Relaxed surfaces of SiTe3K12F10 (Pmmm)

Miller indices refer to the conventional cell with roughly a = 10.8 Å, b = 10.7 Å, c = 5.4 Å. A slab's termination, or an adsorbate's site, needn't be the most stable one. Unless it was free, the lattice is the bulk crystal's, which may come from another functional.

A (110) slab (20 F, 24 K, 2 Si and 6 Te atoms), relaxed in r2SCAN with the first 22 atoms held:
52
Lattice="5.4271 0 0 0 15.1574 0 0 0 30.3272" pbc="T T F"
F 2.714 7.615 13.226
K 0 0.02 13.259
F 2.714 0.052 13.293
Te 0 3.834 13.259
K 0 7.647 13.259
Te 0 11.412 13.259
K 2.714 5.362 14.77
K 2.714 13.142 14.969
K 2.714 1.742 15.375
K 2.714 9.338 15.358
F 0 8.856 15.845
F 1.195 6.822 16.213
F 4.232 6.822 16.213
Te 0 0.088 17.048
F 2.714 3.844 17.041
Si 0 7.667 17.048
K 0 11.456 17.024
K 0 3.878 17.072
F 2.714 11.49 17.056
F 1.195 8.512 17.884
F 4.232 8.512 17.884
F 0 6.478 18.251
K 2.714 9.057 8.142
K 2.714 1.542 8.207
F 0 1.448 8.374
F 1.203 14.502 8.486
F 4.224 14.502 8.486
Si 0 0.058 9.397
F 2.714 3.684 9.646
Te 0 7.715 9.642
F 2.714 11.189 9.579
K 0 3.94 9.668
K 0 11.38 9.707
F 1.194 0.808 10.354
F 4.233 0.808 10.354
F 0 13.907 10.485
K 2.714 13.544 10.96
K 2.714 5.929 11.089
K 2.714 9.7 11.681
K 2.714 2.255 11.834
K 2.714 6.011 18.555
K 2.714 13.536 18.667
K 2.714 2.148 19.181
K 2.714 9.922 19.463
K 0 0.268 20.626
K 0 7.788 20.588
Te 0 3.92 20.724
F 2.714 7.489 20.717
Te 0 11.691 20.742
F 2.714 15.115 20.722
K 2.714 5.303 22.127
K 2.714 13.066 22.227

A (221) slab (40 F, 48 K, 4 Si and 12 Te atoms), relaxed in r2SCAN with the first 44 atoms held:
104
Lattice="15.1574 0 0 -7.4903 13.238 0 0 0 28.0425" pbc="T T F"
K 5.362 9.709 12.153
K -1.671 3.192 12.3
K 5.925 3.183 12.286
K -2.015 9.823 12.316
K -3.701 13.224 12.448
Si 0 0 12.468
Te 7.579 0 12.468
K 11.368 0.014 12.488
F 0.845 1.458 12.469
Te -3.745 6.619 12.468
K 0.02 6.619 12.468
Te 3.834 6.619 12.468
K 7.647 6.619 12.468
F 6.822 11.78 12.467
K 9.682 3.415 12.619
K 9.338 10.046 12.635
K 1.742 10.055 12.649
K 2.305 3.529 12.783
F 13.968 0.689 13.454
F -6.645 12.737 13.837
F 0.052 4.413 14.049
F 7.615 4.375 13.994
F -3.667 11.017 14.027
F 3.844 11.009 14.015
F 6.822 9.289 14.206
F 8.856 8.099 14.588
K 5.362 5.259 15.26
K -2.015 5.373 15.423
K -1.565 11.971 15.393
K 5.997 11.981 15.407
K 0.02 2.169 15.575
Te 3.834 2.169 15.575
K 7.647 2.169 15.574
Te 11.412 2.169 15.575
F 6.822 7.33 15.574
K -3.701 8.774 15.555
Te 0.088 8.788 15.575
K 3.878 8.802 15.594
Si 7.667 8.788 15.575
F 8.512 10.246 15.576
K 9.338 5.596 15.742
K 2.192 12.203 15.726
K 1.742 5.605 15.756
K -5.185 12.318 15.89
F 0.865 3.889 8.248
F -1.265 5.15 8.212
F -7.476 13.229 8.212
F 3.886 6.608 8.27
K 12.985 0.76 8.832
K 5.967 7.272 9.21
K 5.408 0.97 9.391
Si -0.181 4.552 9.355
K 3.324 4.567 9.392
F 0.659 6.026 9.361
K -1.632 7.643 9.421
K 2.32 8.053 9.417
Te -3.511 10.838 9.449
K 7.879 11.137 9.368
F -1.072 3.103 9.456
K 1.362 1.442 9.6
Te 7.923 4.356 9.583
K 11.519 4.373 9.593
K 0.055 11.042 9.618
Te 3.52 11.266 9.582
K 9.397 1.19 9.729
K 9.684 7.783 9.676
F 0.838 3.981 10.623
F -1.205 5.194 10.574
F 3.771 2.216 10.825
F 7.651 8.791 10.8
F 11.396 2.212 10.93
F 0.057 8.837 10.923
F 14.308 0.513 11.103
F -6.286 12.55 11.483
F 6.462 9.476 16.56
F 8.517 8.275 16.94
F 11.428 6.576 17.113
F 0.119 13.189 17.119
F 3.896 6.572 17.218
F -7.474 13.235 17.242
F 6.829 4.807 17.42
F 8.872 3.594 17.468
K -1.73 7.598 18.313
K 13.14 1.006 18.366
K 11.305 4.415 18.45
K 6.306 7.346 18.442
K 0.122 10.984 18.424
Te -0.255 4.432 18.459
Te -3.343 10.76 18.46
K 5.347 0.735 18.625
K 9.299 1.145 18.622
F 8.74 5.685 18.586
Te 3.688 11.188 18.593
F 7.008 2.762 18.682
K 4.343 4.221 18.651
Si 7.848 4.237 18.688
K 2.259 7.818 18.651
K 7.455 10.889 18.675
K 1.7 1.516 18.832
K 9.84 8.028 19.211
F 3.781 2.18 19.772
F 8.932 3.638 19.83
F 6.802 4.899 19.794
F 7.653 8.797 19.83

A (100) slab (10 F, 12 K, 1 Si and 3 Te atoms), relaxed in r2SCAN with the first 7 atoms held:
26
Lattice="5.4271 0 0 0 10.7802 0 0 0 26.2167" pbc="T T F"
F 0 0 12.154
K 2.714 0 12.839
K 0 2.678 13.143
F 2.714 2.724 13.145
K 0 8.102 13.143
F 2.714 8.056 13.145
K 2.714 5.39 13.438
F 2.714 2.62 8.057
K 0 3.008 8.295
K 2.714 0.221 8.512
F 0 0.203 8.751
F 1.209 9.684 10.384
F 4.218 9.684 10.384
Si 0 0.078 10.469
F 1.194 1.279 10.521
F 4.233 1.279 10.521
K 2.714 7.524 10.541
K 2.714 3.39 10.552
Te 0 5.443 10.804
Te 0 0.02 15.616
K 2.714 2.265 15.786
K 2.714 8.507 15.776
Te 0 5.43 15.891
K 2.714 5.526 17.955
K 0 8.453 18.133
F 2.714 7.938 18.297

A (010) slab (10 F, 12 K, 1 Si and 3 Te atoms), relaxed in r2SCAN with the first 8 atoms held:
26
Lattice="5.4271 0 0 0 10.6553 0 0 0 26.3864" pbc="T T F"
F 1.195 0 11.693
F 4.232 0 11.693
K 2.714 5.328 12.936
K 0 2.681 13.182
F 2.714 2.682 13.228
K 0 7.974 13.182
F 2.714 7.973 13.228
K 2.714 0 13.746
F 2.714 7.713 8.007
K 0 8.232 8.072
K 2.714 5.323 8.457
F 1.202 10.545 9.309
F 4.225 10.545 9.309
F 0 1.649 10.461
Te 0 5.285 10.502
K 2.714 8.442 10.508
Si 0 10.628 10.477
K 2.714 2.097 10.581
F 0 8.923 10.595
Te 0 5.344 15.58
K 2.714 3.104 15.835
K 2.714 7.547 15.844
Te 0 0.029 16.061
K 2.714 0.17 18.121
K 0 3.093 18.181
F 2.714 2.594 18.379

A (100) slab (10 F, 12 K, 1 Si and 3 Te atoms), relaxed in r2SCAN with the first 7 atoms held:
26
Lattice="5.4271 0 0 0 10.7802 0 0 0 25.9107" pbc="T T F"
F 0 0 11.848
K 2.714 0 12.533
K 0 2.678 12.837
F 2.714 2.724 12.839
K 0 8.102 12.837
F 2.714 8.056 12.839
K 2.714 5.39 13.132
K 2.714 0 8.308
F 0 0 8.445
F 1.211 1.186 10.147
F 4.216 1.186 10.147
F 1.211 9.594 10.147
F 4.216 9.594 10.147
Si 0 0 10.16
K 2.714 3.356 10.279
K 2.714 7.425 10.279
Te 0 5.39 10.514
Te 0 0 15.346
K 2.714 2.33 15.497
K 2.714 8.45 15.497
Te 0 5.39 15.552
K 2.714 5.39 17.69
K 0 2.479 17.83
K 0 8.301 17.83
F 2.714 2.896 17.992
F 2.714 7.884 17.992

A (010) slab (10 F, 12 K, 1 Si and 3 Te atoms), relaxed in r2SCAN with the first 8 atoms held:
26
Lattice="5.4271 0 0 0 10.6553 0 0 0 26.0944" pbc="T T F"
F 1.195 0 11.401
F 4.232 0 11.401
K 2.714 5.328 12.644
K 0 2.681 12.89
F 2.714 2.682 12.936
K 0 7.974 12.89
F 2.714 7.973 12.936
K 2.714 0 13.454
K 2.714 5.328 8.263
F 1.223 0 9.023
F 4.204 0 9.023
Si 0 0 10.158
F 0 1.688 10.235
Te 0 5.328 10.213
F 0 8.967 10.235
K 2.714 2.042 10.291
K 2.714 8.613 10.291
Te 0 5.328 15.346
K 2.714 3.051 15.576
K 2.714 7.604 15.576
Te 0 0 15.715
K 2.714 0 17.857
K 0 2.911 17.9
K 0 7.744 17.9
F 2.714 2.505 18.086
F 2.714 8.15 18.086

A (110) slab (30 F, 36 K, 3 Si and 9 Te atoms), relaxed in r2SCAN with the first 31 atoms held:
78
Lattice="5.4271 0 0 0 15.1574 0 0 0 37.9054" pbc="T T F"
K 2.714 5.362 14.77
K 2.714 13.142 14.969
K 2.714 1.742 15.375
K 2.714 9.338 15.358
F 0 8.856 15.845
F 1.195 6.822 16.213
F 4.232 6.822 16.213
Te 0 0.088 17.048
F 2.714 3.844 17.041
Si 0 7.667 17.048
K 0 11.456 17.024
K 0 3.878 17.072
F 2.714 11.49 17.056
F 1.195 8.512 17.884
F 4.232 8.512 17.884
F 0 6.478 18.251
K 2.714 5.997 18.738
K 2.714 13.592 18.721
K 2.714 2.192 19.128
K 2.714 9.973 19.327
F 2.714 0.125 20.804
K 0 0.157 20.837
Te 0 3.922 20.837
K 0 7.687 20.838
Te 0 11.501 20.837
F 2.714 7.719 20.871
K 2.714 13.029 22.348
K 2.714 5.652 22.547
K 2.714 1.847 22.936
K 2.714 9.409 22.953
F 0 1.366 23.423
K 2.714 1.553 8.227
K 2.714 9.025 8.203
F 0 1.469 8.412
F 1.204 14.523 8.469
F 4.223 14.523 8.469
Si 0 0.051 9.397
F 2.714 11.15 9.642
F 2.714 3.675 9.68
K 0 3.944 9.711
Te 0 7.696 9.724
K 0 11.318 9.792
F 1.193 0.776 10.378
F 4.235 0.776 10.378
F 0 13.87 10.451
K 2.714 13.525 10.956
K 2.714 5.907 11.149
K 2.714 9.666 11.753
K 2.714 2.235 11.859
K 0 15.113 13.157
F 2.714 0.009 13.26
Te 0 3.807 13.304
F 2.714 7.567 13.313
Te 0 11.433 13.33
K 0 7.587 13.395
F 1.204 14.499 23.756
F 4.223 14.499 23.756
Te 0 7.739 24.542
Si 0 0.167 24.603
K 0 3.906 24.589
F 2.714 3.913 24.606
K 0 11.516 24.593
F 2.714 11.49 24.571
F 1.192 0.997 25.476
F 4.235 0.997 25.476
F 0 14.101 25.772
K 2.714 13.658 26.102
K 2.714 6.009 26.192
K 2.714 9.804 26.722
K 2.714 2.411 27.039
K 0 0.261 28.12
K 0 7.912 28.125
F 2.714 7.605 28.228
Te 0 4.196 28.29
Te 0 11.561 28.261
F 2.714 15.123 28.273
K 2.714 12.942 29.675
K 2.714 5.583 29.767
